Relaxed structures: amorphous Sn11In7Se76Te6

A learned potential made each cell by melting and quenching, and DFT then relaxed it at 0 K.

A cell of the glass, with its volume free (In6Se74Sn11Te6), relaxed in r2SCAN+rVV10:
97
Lattice="14.2676 0 0 0 14.2676 0 0 0 14.2676" pbc="T T T"
Se 13.862 11.808 0.065
Se 9.158 6.74 0.309
Te 3.407 5.893 0.374
Se 11.772 0.145 0.703
Se 10.291 3.239 0.75
Se 13.74 6.341 0.764
Se 2.806 9.652 0.82
Se 4.496 1.544 0.992
Se 1.553 12.586 1.035
Se 8.239 8.552 1.434
Se 5.063 10.241 1.522
Sn 8.144 4.392 1.748
Se 4.895 12.537 1.665
Se 1.084 0.552 1.774
Sn 9.512 0.871 1.883
Se 2.532 7.771 2.071
Sn 12.099 12.199 2.093
Se 11.932 9.661 2.644
Se 5.769 5.564 2.737
Se 0.35 3.608 2.916
Se 7.328 2.167 3.047
Sn 4.556 3.16 3.027
Se 9.35 12.593 3.041
Se 2.393 4.732 3.215
Se 3.706 12.797 3.709
Se 9.286 5.318 4.002
Se 13.412 13.208 4.104
Se 10.774 1.498 4.221
Se 12.667 6.669 4.312
Se 1.101 9.586 4.507
Se 11.297 9.884 4.902
Se 5.22 14.153 4.907
Te 13.313 4.349 4.997
Se 7.961 8.471 5.033
Sn 6.889 6.107 5.066
Se 4.044 1.872 5.187
In 8.832 2.956 5.448
Se 0.316 7.628 5.479
Sn 13.514 11.074 5.502
Sn 9.703 13.603 5.454
Se 4.598 7.358 5.895
Te 5.897 9.509 6.103
Se 7.791 0.648 6.638
Se 1.769 13.834 6.617
Se 0.53 1.543 6.662
Se 6.69 4.142 6.669
Se 8.359 11.575 6.786
Se 2.92 4.801 7.169
Se 11.474 13.782 7.411
Se 9.883 10.008 7.603
Se 10.431 3.113 7.656
Se 9.5 6.658 7.69
Se 11.698 5.927 8.135
Se 1.514 6.398 8.134
Se 13.81 10.947 8.091
Se 4.834 12.706 8.113
Sn 1.753 2.962 8.593
Se 12.643 8.039 8.554
Se 6.176 9.154 8.628
Se 4.949 0.679 8.722
In 9.455 0.925 8.872
In 8.498 4.521 8.889
Sn 1.106 13.047 8.997
Sn 11.263 11.683 9.052
Se 13.537 3.154 9.362
Sn 6.609 11.548 9.597
Se 2.924 1.006 9.985
Se 6.268 5.788 10.093
Se 7.514 2.328 10.235
Se 2.682 6.797 10.165
Se 8.827 12.766 10.245
Se 13.528 0.12 10.258
Se 5.163 3.76 10.503
Se 2.043 11.25 10.62
Te 11.549 8.847 10.769
Se 2.727 4.602 10.952
Se 12.66 12.371 11.18
Se 10.805 1.334 11.293
Se 9.668 4.975 11.439
Se 13.291 3.791 11.637
Se 11.929 5.67 11.737
Se 8.02 8.89 11.705
Se 5.428 11.022 11.869
Se 13.88 8.637 11.954
Se 3.554 12.42 11.976
In 7.208 6.299 12.647
In 8.811 2.571 12.695
In 10.304 13.514 12.819
Te 4.637 7.627 12.965
Se 0.992 5.512 13.547
Se 10.601 10.944 13.532
Se 3.212 2.453 13.622
Se 6.696 3.927 13.794
Te 8.142 10.312 13.755
Se 8.06 0.178 13.972
Se 0.883 1.844 14.18
Se 13.676 8.677 14.261

A cell of the glass, with its volume free (In8Se77Sn11Te6), relaxed in r2SCAN+rVV10:
102
Lattice="14.7384 0 0 0 14.7384 0 0 0 14.7384" pbc="T T T"
Se 13.415 6.028 0.414
Se 10.171 9.508 0.435
Se 14.175 13.548 0.441
Sn 13.256 1.142 0.517
Se 6.53 12.893 0.601
Se 7.233 6.901 0.744
Se 3.824 10.814 1.06
Se 2.659 4.603 1.166
Se 1.538 11.024 1.438
Sn 3.446 2.188 1.49
Se 5.925 2.292 1.81
Se 9.38 0.541 1.897
Se 11.6 5.956 1.89
Se 11.861 11.958 2.307
Sn 1.449 13.527 2.263
Se 9.276 9.315 2.504
In 6.421 14.596 2.549
Se 13.089 1.585 3.039
In 11.362 3.605 3.007
Se 0.505 6.844 3.047
Se 4.518 7.643 3.001
Se 1.091 4.568 3.097
Se 1.778 1.379 3.289
Se 9.053 2.437 3.278
Te 5.121 5.169 3.343
Se 4.035 13.191 3.361
In 11.299 14.28 3.394
Se 8.89 5.716 3.671
Se 13.218 9.231 3.726
Se 10.107 11.263 3.73
Sn 2.437 7.784 4.546
Se 0.097 13.396 4.507
Se 7.529 13.606 4.637
Se 6.976 5.184 5.034
Se 9.866 7.411 5.001
Sn 14.598 10.919 5.042
Te 3.241 14.731 5.364
Se 4.838 1.943 5.49
Se 2.251 10.143 5.493
Se 6.212 10.504 5.545
Se 13.54 7.743 5.573
Se 11.785 3.867 5.749
Se 11.344 14.046 5.902
Se 14.027 3.064 5.982
Se 5.32 8.437 6.14
Se 2.329 5.853 6.207
Sn 6.711 0.274 6.561
Se 8.349 10.397 6.562
In 10.667 1.614 6.709
Se 10.108 6.33 7.075
Se 12.176 8.829 7.158
Se 13.27 10.982 7.288
Se 8.187 2.214 7.471
Se 4.61 13.713 7.573
Se 0.051 4.149 7.876
Se 5.335 4.626 7.89
Se 1.125 0.612 7.964
Se 0.527 13.056 8.072
Se 8.498 13.648 8.111
Sn 3.566 6.461 8.359
Se 8.33 7.263 8.36
Se 4.595 8.801 8.41
Se 7.946 11.404 8.625
Se 11.859 1.402 9.09
Te 0.514 8.215 9.224
Te 7.291 5.228 9.44
In 3.478 0.685 9.472
Sn 14.347 2.181 9.612
Se 1.785 10.209 10.128
Te 10.685 3.966 10.177
Se 11.525 12.043 10.175
Se 5.868 1.834 10.305
Se 1.876 6.338 10.285
Sn 13.991 12.78 10.325
Sn 8.35 0.457 10.403
Se 2.098 2.718 10.822
Se 13.096 4.475 10.988
Se 6.788 9.073 11.002
Se 9.9 6.278 11.231
Se 2.967 13.565 11.21
Se 7.15 12.906 11.459
Se 13.901 0.301 11.615
Se 6.049 6.969 11.74
Se 8.931 9.478 11.846
Se 0.369 11.028 11.83
In 1.597 0.762 12.524
Se 11.621 11.796 12.514
Se 5.64 1.454 12.714
In 4.993 13.329 13.012
Se 10.961 13.884 13.339
Se 7.86 1.569 13.382
Sn 12.738 4.14 13.541
Se 10.186 5.941 13.54
Se 4.078 10.84 13.485
Se 4.599 4.77 13.573
In 8.413 13.596 13.67
Se 8.42 10.555 13.884
Te 4.948 7.138 14.113
Se 0.22 2.711 14.191
Se 11.125 2.392 14.467
Se 8.155 5.051 14.491
Se 2.987 0.112 14.708

A cell of the glass, with its volume free (In6Se75Sn11Te6), relaxed in r2SCAN+rVV10:
98
Lattice="14.4788 0 0 0 14.4788 0 0 0 14.4788" pbc="T T T"
Se 2.586 13.478 0.046
Se 8.055 1.205 0.321
Se 4.598 5.895 0.274
Se 10.417 7.492 0.621
Se 10.488 9.854 0.598
Se 9.872 4.441 0.664
Se 3.668 8.98 0.802
In 7.687 10.044 0.754
Se 13.999 1.398 1.016
Se 6.743 6.202 0.979
Se 14.228 9.735 0.976
Se 1.737 2.141 1.403
Se 6.053 1.147 1.579
Te 1.363 7.846 1.554
Se 8.719 12.444 1.699
Te 9.794 2.193 1.884
Se 13.856 5.746 2.518
Se 4.089 10.613 2.627
Se 2.615 0.488 2.826
Sn 11.566 6.968 2.845
Se 4.733 3.804 2.967
Se 6.722 4.891 3.114
Sn 7.017 13.819 3.08
Se 7.691 8.995 3.243
In 9.859 10.578 3.361
Se 13.255 12.847 3.625
Te 2.795 5.372 3.932
Se 12.128 9.238 3.972
Se 13.548 0.663 4.206
Se 2.955 9.473 4.389
Se 5.1 12.705 4.374
Se 0.712 11.879 4.453
Se 10.318 5.472 4.563
Se 0.04 6.676 4.634
Se 11.749 3.619 4.782
Se 8.801 14.457 4.8
Se 2.496 1.611 4.911
Te 4.328 7.413 5.015
In 6.738 10.779 4.972
Se 4.8 1.827 5.414
Se 9.077 12.137 5.552
In 13.518 4.825 6.344
Se 9.328 7.644 6.391
Se 13.787 0.465 6.512
Se 6.382 5.453 6.558
In 11.811 8.384 6.563
Se 7.24 3.29 6.892
Sn 0.057 11.195 6.9
Se 1.179 8.848 7.138
Se 4.909 0.325 7.243
Se 6.3 9.589 7.22
Se 12.063 10.92 7.273
Se 11.604 0.831 7.365
Se 1.035 3.472 7.383
Se 8.687 9.702 7.376
Se 2.361 5.373 7.639
Se 9.411 3.591 7.79
Se 3.375 11.909 7.818
Se 12.804 6.583 8.086
Te 3.272 9.458 8.49
Se 1.291 12.675 8.602
Se 8.589 0.445 8.949
Te 5.608 5.951 8.936
Se 4.417 1.774 9.017
Se 12.139 2.431 8.972
Se 8.086 12.611 9.147
Se 1.738 6.13 9.842
Se 7.782 6.97 9.833
Se 12.388 12.904 10.007
Sn 8.976 4.737 10.069
Sn 6.645 1.524 10.297
Sn 10.152 11.868 10.62
Se 6.149 10.509 10.654
Sn 12.529 0.787 10.946
Se 12.955 9.175 10.897
Se 10.639 9.332 11.047
Se 2.004 4.197 11.079
Se 11.328 5.169 11.079
Se 0.546 0.834 11.495
Se 4.347 4.02 11.576
Se 1.809 10.481 11.648
Se 7.666 3.371 11.757
Se 5.609 0.188 12.209
Se 5.53 8.828 12.185
Sn 6.829 12.465 12.214
Sn 14.093 10.352 12.916
Se 9.293 12.662 12.88
Se 11.081 1.203 13.014
Se 13.879 6.417 12.988
Sn 11.397 3.731 13.205
Se 7.574 8.348 13.191
Se 1.57 6.789 13.57
In 3.21 11.109 13.706
Sn 0.279 14.112 13.741
Se 12.839 12.41 13.826
Se 4.389 3.694 13.906
Se 13.817 4.184 13.932
Se 5.709 11.79 14.471

A cell of the glass, with its volume free (In8Se77Sn11Te6), relaxed in r2SCAN+rVV10:
102
Lattice="14.5026 0 0 0 14.5026 0 0 0 14.5026" pbc="T T T"
Se 12.909 0.561 0.006
Se 2.109 3.645 0.024
Se 6.281 5.319 0.043
Se 3.231 10.511 0.249
In 9.174 8.565 0.265
Se 14.495 8.804 0.317
Te 7.297 2.964 0.48
Se 11.598 11.703 0.513
Se 9.155 0.335 0.831
Se 2.062 8.823 1.439
Se 4.446 5.774 1.451
Se 9.632 10.912 1.477
Se 6.623 9.233 1.744
Te 7.248 13.43 1.66
Se 9.149 6.41 1.786
Se 13.229 5.56 2.038
Se 4.681 0.488 2.156
Se 1.041 0.913 2.196
Sn 13.433 13.823 2.208
Se 11.321 2.421 2.317
Se 4.765 2.686 2.886
Se 0.246 11.69 2.877
Sn 5.773 7.248 3.109
Sn 11.249 6.839 3.157
Se 13.121 3.574 3.277
Se 12.418 9.14 3.325
Se 9.426 3.39 3.434
Se 4.186 11.587 3.366
Se 14.422 8.082 4.118
Se 11.595 14.238 4.072
Se 3.731 8.289 4.337
Se 1.716 0.709 4.425
Se 7.205 5.493 4.442
Sn 2.088 12.688 4.391
Se 8.395 1.723 4.724
Se 2.738 6.193 4.882
Se 9.688 10.998 4.931
Se 8.134 12.711 5.191
Se 11.706 12.261 5.342
In 5.782 11.423 5.354
Sn 4.816 2.379 5.527
Se 10.64 6.106 5.529
Se 6.608 8.923 5.787
Se 0.663 9.193 5.979
Se 5.918 0.124 6.08
Se 6.006 4.614 6.273
Se 0.524 3.836 6.355
Se 13.565 2.017 6.502
Se 13.595 5.743 6.641
Se 11.589 8.119 6.589
Se 1.941 12.32 6.92
In 9.089 1.864 7.236
Se 8.377 9.485 7.179
Se 3.049 2.141 7.352
Te 3.106 6.108 7.38
In 3.778 14.098 7.555
Se 4.975 11.451 7.875
Te 0.608 7.331 7.985
Se 11.008 3.385 8.244
Se 14.064 0.788 8.434
Te 12.288 10.778 8.383
Se 9.946 14.097 8.366
Te 7.43 11.41 8.654
Se 8.325 6.457 8.814
In 10.713 7.578 8.984
Se 7.32 2.381 9.222
Se 1.346 10.293 9.604
In 11.802 1.127 9.73
Se 4.744 8.435 9.774
In 9.182 4.138 9.919
Se 10.358 10.031 9.866
Se 4.487 0.261 10.147
Se 12.382 5.974 10.137
Se 0.783 3.507 10.194
Se 13.672 9.686 10.269
Sn 8.569 0.256 10.499
Se 6.389 13.445 10.809
Se 5.057 6.395 10.899
Se 12.293 13.07 11.19
Se 1.389 5.435 11.296
In 7.573 6.988 11.289
Se 4.604 10.155 11.414
Se 0.06 13.669 11.419
Se 3.142 13.558 11.725
Se 13.614 2.679 11.818
Se 10.213 1.715 11.861
Se 9.101 12.562 11.911
Sn 2.056 10.336 12.157
Se 9.058 5.065 12.413
Sn 11.528 6.054 12.497
Se 0.755 8.154 12.704
Se 7.678 9.159 12.668
Se 3.142 4.905 12.821
Se 6.251 1.967 12.909
Se 0.763 12.359 13.23
Sn 10.904 13.76 13.39
Se 2.06 1.564 13.478
Se 13.162 4.252 13.481
Se 11.538 8.334 13.538
Sn 4.365 0.43 13.865
Sn 5.11 8.513 13.891
Se 5.846 12.699 14.204

A cell of the glass, with its volume free (In6Se75Sn11Te6), relaxed in r2SCAN+rVV10:
98
Lattice="14.4505 0 0 0 14.4505 0 0 0 14.4505" pbc="T T T"
Sn 12.649 2.628 0.012
Se 8.441 0.002 0.269
Se 3.64 3.841 0.314
Sn 5.129 11.932 0.305
Se 13.293 6.533 0.403
Se 1.268 6.634 0.546
Se 3.756 14.104 0.579
Se 10.659 9.312 0.945
Se 4.65 8.165 1.166
Se 3.412 10.168 1.171
Se 0.391 2.59 1.357
Se 10.509 2.563 1.461
Se 7.299 11.432 1.494
Sn 12.665 10.77 1.643
Se 12.332 13.395 1.595
Se 0.126 9.252 2.205
Se 2.647 13.509 2.589
Se 7.214 3.876 2.662
Se 14.255 1.358 3.333
Se 5.438 7.899 3.373
Te 10.332 8.592 3.41
Te 9.385 4.829 3.647
Se 8.475 14.124 3.625
In 6.389 10.298 3.673
In 11.029 14.399 3.761
Se 2.861 0.966 3.912
Se 12.201 2.326 4.026
Sn 0.197 4.843 4.171
Se 3.85 4.756 4.299
Se 12.009 6.818 4.305
Se 11.736 10.639 4.336
Sn 5.829 3.162 4.683
Se 5.068 0.721 4.842
Se 1.578 7.145 4.797
In 14.084 9.037 4.838
Se 1.468 11.03 5.134
Se 5.041 11.918 5.205
Se 8.328 6.518 5.297
Se 8.283 9.879 5.411
Se 2.253 3.589 5.558
Se 12.092 13.079 5.806
Se 7.999 14.368 5.919
Se 13.902 0.119 6.159
Se 5.054 7.773 6.515
Se 13.484 4.62 6.747
In 3.878 10.116 6.726
Sn 7.615 11.897 6.781
Se 6.838 3.788 6.979
Sn 0.833 12.56 7.057
In 0.947 6.475 7.246
Sn 11.852 6.626 7.167
Se 9.331 6.094 7.354
Se 13.592 8.554 7.481
Se 3.077 13.77 7.464
Se 10.058 1.449 7.634
Se 0.933 2.291 8.229
Se 5.262 2.609 8.246
Se 9.846 11.379 8.186
Se 6.246 0.492 8.649
Se 5.947 11.236 8.728
Se 5.57 7.554 8.79
Se 2.316 10.1 8.782
Se 2.637 5.53 8.882
Sn 10.516 13.682 8.896
Se 13.819 11.73 9.023
Se 10.767 2.869 9.368
Se 7.079 9.312 9.428
Te 2.497 0.709 9.523
Se 12.139 6.027 9.757
Se 12.939 13.743 9.807
In 2.859 7.856 9.952
Se 14.201 2.894 10.19
Se 8.698 3.668 10.236
Sn 7.638 1.379 10.62
Te 11.134 7.951 11.06
Se 9.143 13.875 11.12
Se 0.393 7.804 11.283
Se 3.628 13.242 11.632
Se 5.426 3.975 11.712
Se 1.748 11.907 11.824
Se 1.027 2.013 11.868
Se 5.664 12.115 12.226
Se 5.759 1.716 12.332
Se 7.579 7.161 12.261
Se 3.962 8.407 12.303
Se 8.312 10.823 12.273
Se 12.336 0.778 12.713
Se 9.794 6.529 12.676
Se 10.725 11.23 12.761
Te 1.638 8.864 13.116
Se 12.806 4.949 13.202
Te 1.725 4.666 13.31
Se 13.471 11.134 13.49
Se 7.454 9.107 13.628
Se 5.493 4.972 13.836
Sn 10.733 13.583 13.868
Se 0.841 12.6 13.968
Se 8.919 2.221 14.131

A cell of the glass, with its volume free (In8Se77Sn11Te6), relaxed in r2SCAN+rVV10:
102
Lattice="14.6508 0 0 0 14.6508 0 0 0 14.6508" pbc="T T T"
Se 11.123 2.446 0.09
Se 5.404 2.566 0.399
Se 4.833 6.45 0.432
Se 7.724 0.325 0.654
Se 13.093 5.623 0.651
Se 3.156 1.994 1.047
Te 9.519 13.122 1.087
Se 11.892 13.958 1.442
Se 6.635 7.369 1.663
Se 14.231 11.946 1.923
Se 8.511 4.439 2.243
Te 13.902 2.048 2.524
Sn 1.491 8.908 2.498
Se 1.808 11.467 2.468
Sn 10.928 3.138 2.592
Se 7.247 11.51 2.599
Sn 6.325 3.169 2.732
Se 9.399 8.18 2.863
Se 13.702 8.294 2.928
Se 5.16 10.744 3.407
Se 0.674 3.921 3.477
Se 11.619 5.451 3.59
Sn 5.365 8.183 3.726
Se 4.655 4.525 4.006
Se 9.995 1.233 4.052
Se 6.474 1.07 4.191
Se 2.916 7.585 4.178
Se 11.404 11.02 4.216
Se 14.152 0.233 4.252
In 8.872 10.267 4.32
In 8.771 6.185 4.352
Se 3.683 13.441 4.51
Sn 13.62 4.899 5.139
Sn 13.467 8.768 5.459
In 11.982 0.668 5.625
In 4.423 2.461 5.638
Se 2.763 0.486 5.733
Se 6.855 7.548 5.713
Se 5.379 12.415 5.985
Se 11.656 12.531 6.034
In 8.056 2.176 6.051
Se 0.196 6.752 6.372
Se 8.979 4.629 6.456
Se 11.118 8.576 6.527
Se 0.143 10.757 6.464
Se 7.949 10.638 6.718
Se 12.582 3.204 6.771
Se 2.056 3.643 6.766
Te 2.108 9.36 7.284
In 9.362 12.665 7.372
In 6.471 5.437 7.549
Se 5.956 2.844 7.732
Se 4.143 6.698 7.733
Se 5.595 13.942 7.689
Se 14.487 14.295 7.741
Se 8.952 0.523 7.866
In 0.14 2.29 7.907
Se 12.135 0.033 8.19
Se 11.36 6.964 8.252
Sn 2.878 4.867 8.883
Se 3.884 13.21 9.242
Se 13.231 7.613 9.479
Se 7.904 6.282 9.578
Te 9.028 9.606 9.693
Se 2.731 0.548 9.782
Se 1.787 8.769 9.76
Te 10.154 2.787 9.987
Se 5.436 9.686 9.983
Se 0.644 5.07 10.141
Se 9.315 12.139 10.14
Se 0.63 14.065 10.181
Se 0.393 2.723 10.456
Se 4.509 3.973 10.661
Se 14.107 10.878 10.81
Te 6.497 12.798 10.822
Se 12.671 12.745 10.918
Se 3.34 10.085 10.966
Sn 6.19 7.384 11.056
Se 11.484 4.555 11.236
Se 6.334 0.618 11.339
Se 12.877 8.948 11.397
Se 10.434 0.818 11.557
Se 4.134 5.989 11.814
Se 9.607 8.706 12.005
Se 1.503 14.376 12.732
Sn 8.306 1.285 12.954
Se 7.751 3.808 13.016
Se 7.556 8.191 13.119
Se 14.334 5.437 13.228
Se 5.971 11.789 13.24
Sn 10.196 4.493 13.444
Se 10.013 12.414 13.37
Sn 12.623 13.102 13.592
Se 14.249 0.502 13.829
Se 2.113 2.846 13.828
Se 2.447 12.585 14.067
Se 3.935 8.444 14.167
Se 1.733 5.199 14.279
Se 14.062 11.091 14.338
Se 4.658 13.358 14.347
Se 11.099 6.61 14.634
Se 1.636 8.285 14.624
